Relaxed structures from a DFT study of an adlayer of atomic I on Ru(0001)

They can include metastable forms and reference structures, such as a clean host or a free molecule. Learned potentials proposed many of the starting structures, and made any amorphous part.

A slab (I8Ru64), relaxed in rev-vdW-DF2 with the first 32 atoms held:
72
Lattice="10.8425 0 0 -5.4212 9.3898 0 0 0 22.5" pbc="T T F"
Ru 0 1.565 6
Ru 2.711 1.565 6
Ru 5.421 1.565 6
Ru 8.132 1.565 6
Ru -1.355 3.912 6
Ru 1.355 3.912 6
Ru 4.066 3.912 6
Ru 6.777 3.912 6
Ru -2.711 6.26 6
Ru 0 6.26 6
Ru 2.711 6.26 6
Ru 5.421 6.26 6
Ru -4.066 8.607 6
Ru -1.355 8.607 6
Ru 1.355 8.607 6
Ru 4.066 8.607 6
Ru 1.355 0.783 8.138
Ru 4.066 0.783 8.138
Ru 6.777 0.783 8.138
Ru 9.487 0.783 8.138
Ru 0 3.13 8.138
Ru 2.711 3.13 8.138
Ru 5.421 3.13 8.138
Ru 8.132 3.13 8.138
Ru -1.355 5.477 8.138
Ru 1.355 5.477 8.138
Ru 4.066 5.477 8.138
Ru 6.777 5.477 8.138
Ru -2.711 7.825 8.138
Ru 0 7.825 8.138
Ru 2.711 7.825 8.138
Ru 5.421 7.825 8.138
Ru 0 1.566 10.267
Ru 2.717 1.562 10.27
Ru 5.425 1.558 10.269
Ru 8.134 1.564 10.265
Ru -1.351 3.905 10.269
Ru 1.358 3.912 10.265
Ru 4.066 3.914 10.267
Ru 6.783 3.909 10.269
Ru -2.71 6.261 10.267
Ru 0.006 6.257 10.27
Ru 2.715 6.253 10.269
Ru 5.423 6.259 10.265
Ru -4.062 8.6 10.269
Ru -1.353 8.607 10.265
Ru 1.356 8.608 10.267
Ru 4.072 8.605 10.27
Ru 1.36 0.786 12.309
Ru 4.057 0.783 12.332
Ru 9.485 0.772 12.324
Ru 2.709 3.119 12.323
Ru 5.426 3.133 12.309
Ru 8.123 3.131 12.332
Ru -1.351 5.48 12.309
Ru 1.347 5.478 12.332
Ru 6.775 5.466 12.323
Ru -0.002 7.814 12.325
Ru 2.715 7.828 12.309
Ru 5.413 7.826 12.333
Ru 6.753 0.766 12.356
Ru -0.023 3.114 12.356
Ru 4.043 5.461 12.356
Ru -2.734 7.809 12.356
I 2.692 1.56 14.512
I 6.758 3.907 14.513
I -0.019 6.256 14.512
I 4.047 8.604 14.512
I 6.236 0.478 15.023
I -0.54 2.827 15.024
I 3.525 5.173 15.023
I -3.252 7.521 15.023

A slab (I8Ru64), relaxed in rev-vdW-DF2 with the first 32 atoms held:
72
Lattice="10.8425 0 0 -5.4212 9.3898 0 0 0 22.5" pbc="T T F"
Ru 0 1.565 6
Ru 2.711 1.565 6
Ru 5.421 1.565 6
Ru 8.132 1.565 6
Ru -1.355 3.912 6
Ru 1.355 3.912 6
Ru 4.066 3.912 6
Ru 6.777 3.912 6
Ru -2.711 6.26 6
Ru 0 6.26 6
Ru 2.711 6.26 6
Ru 5.421 6.26 6
Ru -4.066 8.607 6
Ru -1.355 8.607 6
Ru 1.355 8.607 6
Ru 4.066 8.607 6
Ru 1.355 0.783 8.138
Ru 4.066 0.783 8.138
Ru 6.777 0.783 8.138
Ru 9.487 0.783 8.138
Ru 0 3.13 8.138
Ru 2.711 3.13 8.138
Ru 5.421 3.13 8.138
Ru 8.132 3.13 8.138
Ru -1.355 5.477 8.138
Ru 1.355 5.477 8.138
Ru 4.066 5.477 8.138
Ru 6.777 5.477 8.138
Ru -2.711 7.825 8.138
Ru 0 7.825 8.138
Ru 2.711 7.825 8.138
Ru 5.421 7.825 8.138
Ru -0.004 1.558 10.26
Ru 2.711 1.574 10.277
Ru 5.426 1.564 10.258
Ru 8.146 1.552 10.276
Ru -1.351 3.912 10.259
Ru 1.369 3.9 10.276
Ru 4.062 3.905 10.26
Ru 6.776 3.922 10.277
Ru 5.435 6.247 10.276
Ru -2.714 6.253 10.26
Ru 0 6.269 10.277
Ru 2.715 6.259 10.259
Ru -4.061 8.606 10.259
Ru -1.342 8.595 10.275
Ru 1.351 8.6 10.259
Ru 4.066 8.617 10.277
Ru 1.357 0.786 12.32
Ru 4.056 0.772 12.31
Ru 6.785 0.781 12.316
Ru 0.008 3.127 12.315
Ru 5.423 3.133 12.321
Ru 8.122 3.12 12.311
Ru -1.353 5.481 12.321
Ru 1.345 5.467 12.311
Ru 4.074 5.475 12.316
Ru -2.703 7.823 12.315
Ru 2.713 7.829 12.321
Ru 5.411 7.814 12.311
Ru 9.519 0.801 12.386
Ru 2.743 3.149 12.386
Ru 6.809 5.496 12.386
Ru 0.032 7.844 12.386
I 6.759 2.333 14.498
I -0.016 4.68 14.497
I 4.05 7.027 14.498
I -2.727 9.375 14.498
I 9.968 1.053 15.075
I 3.188 3.398 15.075
I 7.263 5.748 15.073
I 0.48 8.093 15.074

A slab (I8Ru64), relaxed in rev-vdW-DF2 with the first 32 atoms held:
72
Lattice="10.8425 0 0 -5.4212 9.3898 0 0 0 22.5" pbc="T T F"
Ru 0 1.565 6
Ru 2.711 1.565 6
Ru 5.421 1.565 6
Ru 8.132 1.565 6
Ru -1.355 3.912 6
Ru 1.355 3.912 6
Ru 4.066 3.912 6
Ru 6.777 3.912 6
Ru -2.711 6.26 6
Ru 0 6.26 6
Ru 2.711 6.26 6
Ru 5.421 6.26 6
Ru -4.066 8.607 6
Ru -1.355 8.607 6
Ru 1.355 8.607 6
Ru 4.066 8.607 6
Ru 1.355 0.783 8.138
Ru 4.066 0.783 8.138
Ru 6.777 0.783 8.138
Ru 9.487 0.783 8.138
Ru 0 3.13 8.138
Ru 2.711 3.13 8.138
Ru 5.421 3.13 8.138
Ru 8.132 3.13 8.138
Ru -1.355 5.477 8.138
Ru 1.355 5.477 8.138
Ru 4.066 5.477 8.138
Ru 6.777 5.477 8.138
Ru -2.711 7.825 8.138
Ru 0 7.825 8.138
Ru 2.711 7.825 8.138
Ru 5.421 7.825 8.138
Ru 0.006 1.563 10.27
Ru 2.715 1.558 10.269
Ru 5.423 1.564 10.265
Ru 8.133 1.566 10.267
Ru -1.353 3.912 10.265
Ru 1.356 3.914 10.266
Ru 4.072 3.91 10.269
Ru 6.781 3.906 10.27
Ru -2.704 6.257 10.27
Ru 0.004 6.253 10.269
Ru 2.714 6.26 10.264
Ru 5.422 6.26 10.267
Ru -4.064 8.606 10.264
Ru -1.355 8.609 10.267
Ru 1.362 8.605 10.269
Ru 4.07 8.601 10.269
Ru 1.346 0.783 12.332
Ru 6.775 0.772 12.323
Ru 9.493 0.785 12.309
Ru -0.001 3.119 12.325
Ru 2.716 3.133 12.309
Ru 5.412 3.131 12.332
Ru -1.363 5.479 12.334
Ru 4.064 5.467 12.324
Ru 6.782 5.481 12.309
Ru -2.713 7.814 12.324
Ru 0.006 7.828 12.309
Ru 2.702 7.826 12.331
Ru 4.044 0.766 12.355
Ru 8.11 3.114 12.356
Ru 1.334 5.462 12.353
Ru 5.399 7.808 12.355
I -0.016 1.556 14.514
I 4.048 3.909 14.511
I -2.731 6.259 14.514
I 1.34 8.602 14.512
I 3.536 0.483 15.027
I 7.593 2.826 15.021
I 0.81 5.171 15.014
I 4.878 7.518 15.024

A slab (I8Ru64), relaxed in rev-vdW-DF2 with the first 32 atoms held:
72
Lattice="10.8425 0 0 -5.4212 9.3898 0 0 0 22.5" pbc="T T F"
Ru 0 1.565 6
Ru 2.711 1.565 6
Ru 5.421 1.565 6
Ru 8.132 1.565 6
Ru -1.355 3.912 6
Ru 1.355 3.912 6
Ru 4.066 3.912 6
Ru 6.777 3.912 6
Ru -2.711 6.26 6
Ru 0 6.26 6
Ru 2.711 6.26 6
Ru 5.421 6.26 6
Ru -4.066 8.607 6
Ru -1.355 8.607 6
Ru 1.355 8.607 6
Ru 4.066 8.607 6
Ru 1.355 0.783 8.138
Ru 4.066 0.783 8.138
Ru 6.777 0.783 8.138
Ru 9.487 0.783 8.138
Ru 0 3.13 8.138
Ru 2.711 3.13 8.138
Ru 5.421 3.13 8.138
Ru 8.132 3.13 8.138
Ru -1.355 5.477 8.138
Ru 1.355 5.477 8.138
Ru 4.066 5.477 8.138
Ru 6.777 5.477 8.138
Ru -2.711 7.825 8.138
Ru 0 7.825 8.138
Ru 2.711 7.825 8.138
Ru 5.421 7.825 8.138
Ru 0.001 1.566 10.267
Ru 2.717 1.562 10.27
Ru 5.425 1.558 10.269
Ru 8.134 1.564 10.264
Ru -1.351 3.905 10.269
Ru 1.358 3.912 10.265
Ru 4.066 3.914 10.267
Ru 6.783 3.91 10.27
Ru -2.71 6.261 10.267
Ru 0.006 6.257 10.27
Ru 2.715 6.253 10.269
Ru 5.424 6.26 10.265
Ru -4.062 8.6 10.269
Ru -1.353 8.607 10.265
Ru 1.356 8.608 10.267
Ru 4.072 8.605 10.27
Ru 1.36 0.785 12.309
Ru 4.057 0.783 12.333
Ru 9.485 0.772 12.324
Ru 2.709 3.119 12.324
Ru 5.426 3.133 12.309
Ru 8.123 3.131 12.332
Ru -1.35 5.48 12.309
Ru 1.347 5.478 12.333
Ru 6.775 5.467 12.324
Ru -0.002 7.814 12.324
Ru 2.715 7.828 12.308
Ru 5.412 7.826 12.333
Ru 6.754 0.766 12.354
Ru -0.022 3.114 12.354
Ru 4.044 5.461 12.354
Ru -2.733 7.808 12.353
I 2.691 1.561 14.513
I 6.758 3.906 14.512
I -0.018 6.255 14.512
I 4.045 8.604 14.512
I 6.233 0.476 15.021
I -0.539 2.826 15.021
I 3.527 5.174 15.022
I -3.254 7.519 15.019

A slab (I9Ru64), relaxed in rev-vdW-DF2 with the first 32 atoms held:
73
Lattice="10.8425 0 0 -5.4212 9.3898 0 0 0 22.5" pbc="T T F"
Ru 0 1.565 6
Ru 2.711 1.565 6
Ru 5.421 1.565 6
Ru 8.132 1.565 6
Ru -1.355 3.912 6
Ru 1.355 3.912 6
Ru 4.066 3.912 6
Ru 6.777 3.912 6
Ru -2.711 6.26 6
Ru 0 6.26 6
Ru 2.711 6.26 6
Ru 5.421 6.26 6
Ru -4.066 8.607 6
Ru -1.355 8.607 6
Ru 1.355 8.607 6
Ru 4.066 8.607 6
Ru 1.355 0.783 8.138
Ru 4.066 0.783 8.138
Ru 6.777 0.783 8.138
Ru 9.487 0.783 8.138
Ru 0 3.13 8.138
Ru 2.711 3.13 8.138
Ru 5.421 3.13 8.138
Ru 8.132 3.13 8.138
Ru -1.355 5.477 8.138
Ru 1.355 5.477 8.138
Ru 4.066 5.477 8.138
Ru 6.777 5.477 8.138
Ru -2.711 7.825 8.138
Ru 0 7.825 8.138
Ru 2.711 7.825 8.138
Ru 5.421 7.825 8.138
Ru -1.353 3.911 10.246
Ru 4.073 3.912 10.248
Ru -4.063 8.602 10.248
Ru -0.014 1.553 10.285
Ru 2.734 1.552 10.286
Ru 5.41 1.563 10.27
Ru 8.153 1.564 10.267
Ru 1.359 3.931 10.285
Ru 6.781 3.927 10.263
Ru -2.721 6.249 10.262
Ru 0.011 6.242 10.268
Ru 2.705 6.246 10.268
Ru 5.44 6.249 10.264
Ru -1.359 8.618 10.27
Ru 1.361 8.604 10.255
Ru 4.075 8.619 10.268
Ru 1.358 0.784 12.302
Ru 6.778 0.76 12.294
Ru 0.005 3.127 12.309
Ru 2.711 3.127 12.302
Ru 5.421 3.129 12.292
Ru 8.135 3.131 12.287
Ru -1.354 5.474 12.287
Ru 4.064 5.474 12.286
Ru -2.71 7.825 12.292
Ru 0.02 7.835 12.294
Ru 2.695 7.834 12.308
Ru 5.423 7.828 12.286
Ru 6.779 5.476 12.407
Ru 4.076 0.776 12.496
Ru 9.481 0.777 12.511
Ru 1.356 5.485 12.511
I 1.361 2.346 14.525
I 1.346 8.615 14.549
I 8.597 2.336 14.758
I 4.963 2.352 14.776
I -0.432 5.474 14.757
I 3.143 5.479 14.757
I -2.259 8.621 14.771
I 4.96 8.627 14.756
I 6.779 5.481 15.147

A slab (I9Ru64), relaxed in rev-vdW-DF2 with the first 32 atoms held:
73
Lattice="10.8425 0 0 -5.4212 9.3898 0 0 0 22.5" pbc="T T F"
Ru 0 1.565 6
Ru 2.711 1.565 6
Ru 5.421 1.565 6
Ru 8.132 1.565 6
Ru -1.355 3.912 6
Ru 1.355 3.912 6
Ru 4.066 3.912 6
Ru 6.777 3.912 6
Ru -2.711 6.26 6
Ru 0 6.26 6
Ru 2.711 6.26 6
Ru 5.421 6.26 6
Ru -4.066 8.607 6
Ru -1.355 8.607 6
Ru 1.355 8.607 6
Ru 4.066 8.607 6
Ru 1.355 0.783 8.138
Ru 4.066 0.783 8.138
Ru 6.777 0.783 8.138
Ru 9.487 0.783 8.138
Ru 0 3.13 8.138
Ru 2.711 3.13 8.138
Ru 5.421 3.13 8.138
Ru 8.132 3.13 8.138
Ru -1.355 5.477 8.138
Ru 1.355 5.477 8.138
Ru 4.066 5.477 8.138
Ru 6.777 5.477 8.138
Ru -2.711 7.825 8.138
Ru 0 7.825 8.138
Ru 2.711 7.825 8.138
Ru 5.421 7.825 8.138
Ru 2.713 1.564 10.247
Ru 8.138 1.565 10.248
Ru 0.003 6.254 10.248
Ru 0.004 1.579 10.263
Ru 5.425 1.583 10.285
Ru -1.336 3.901 10.264
Ru 1.345 3.902 10.263
Ru 4.077 3.896 10.267
Ru 6.772 3.899 10.267
Ru -2.701 6.271 10.268
Ru 2.707 6.27 10.269
Ru 5.426 6.257 10.255
Ru -4.046 8.606 10.267
Ru -1.369 8.595 10.285
Ru 1.378 8.594 10.286
Ru 4.055 8.606 10.27
Ru 1.359 0.783 12.287
Ru 4.071 0.78 12.309
Ru 6.777 0.78 12.302
Ru 9.487 0.782 12.292
Ru 2.711 3.127 12.287
Ru 8.129 3.127 12.286
Ru -1.354 5.481 12.286
Ru 1.356 5.478 12.292
Ru 4.086 5.488 12.294
Ru 6.761 5.487 12.307
Ru 0.002 7.826 12.302
Ru 5.422 7.803 12.294
Ru 0.003 3.128 12.41
Ru 5.423 3.138 12.506
Ru -2.717 7.82 12.507
Ru 2.721 7.819 12.493
I 5.412 6.265 14.548
I 0.005 9.386 14.526
I 3.63 3.125 14.758
I 7.21 3.129 14.757
I -1.816 6.275 14.757
I 1.804 6.268 14.773
I -3.601 9.377 14.758
I 3.604 9.388 14.773
I 0 3.129 15.149

A slab (I9Ru64), relaxed in rev-vdW-DF2 with the first 32 atoms held:
73
Lattice="10.8425 0 0 -5.4212 9.3898 0 0 0 22.5" pbc="T T F"
Ru 0 1.565 6
Ru 2.711 1.565 6
Ru 5.421 1.565 6
Ru 8.132 1.565 6
Ru -1.355 3.912 6
Ru 1.355 3.912 6
Ru 4.066 3.912 6
Ru 6.777 3.912 6
Ru -2.711 6.26 6
Ru 0 6.26 6
Ru 2.711 6.26 6
Ru 5.421 6.26 6
Ru -4.066 8.607 6
Ru -1.355 8.607 6
Ru 1.355 8.607 6
Ru 4.066 8.607 6
Ru 1.355 0.783 8.138
Ru 4.066 0.783 8.138
Ru 6.777 0.783 8.138
Ru 9.487 0.783 8.138
Ru 0 3.13 8.138
Ru 2.711 3.13 8.138
Ru 5.421 3.13 8.138
Ru 8.132 3.13 8.138
Ru -1.355 5.477 8.138
Ru 1.355 5.477 8.138
Ru 4.066 5.477 8.138
Ru 6.777 5.477 8.138
Ru -2.711 7.825 8.138
Ru 0 7.825 8.138
Ru 2.711 7.825 8.138
Ru 5.421 7.825 8.138
Ru 1.359 3.907 10.248
Ru -1.353 8.606 10.246
Ru 4.073 8.607 10.248
Ru 5.433 1.548 10.267
Ru 0.019 1.554 10.264
Ru 2.7 1.554 10.263
Ru 8.127 1.552 10.267
Ru -1.346 3.923 10.267
Ru 4.062 3.923 10.269
Ru 6.782 3.909 10.255
Ru -0.014 6.248 10.285
Ru 2.734 6.247 10.286
Ru -2.69 6.259 10.267
Ru 5.41 6.258 10.269
Ru -4.062 8.622 10.263
Ru 1.359 8.626 10.285
Ru 4.067 0.779 12.287
Ru 9.485 0.779 12.286
Ru 0.002 3.134 12.286
Ru 2.711 3.131 12.292
Ru 5.441 3.14 12.294
Ru 8.116 3.139 12.308
Ru 1.358 5.479 12.302
Ru 6.778 5.455 12.294
Ru -2.707 7.826 12.287
Ru 0.005 7.822 12.31
Ru 2.711 7.822 12.302
Ru 5.421 7.824 12.292
Ru 1.358 0.781 12.409
Ru 6.778 0.79 12.514
Ru -1.362 5.473 12.513
Ru 4.076 5.472 12.496
I 6.767 3.918 14.549
I 1.361 7.04 14.526
I 4.989 0.778 14.757
I 8.565 0.783 14.757
I -0.461 3.929 14.756
I 3.16 3.923 14.773
I -2.245 7.028 14.757
I 4.96 7.04 14.773
I 1.357 0.782 15.147
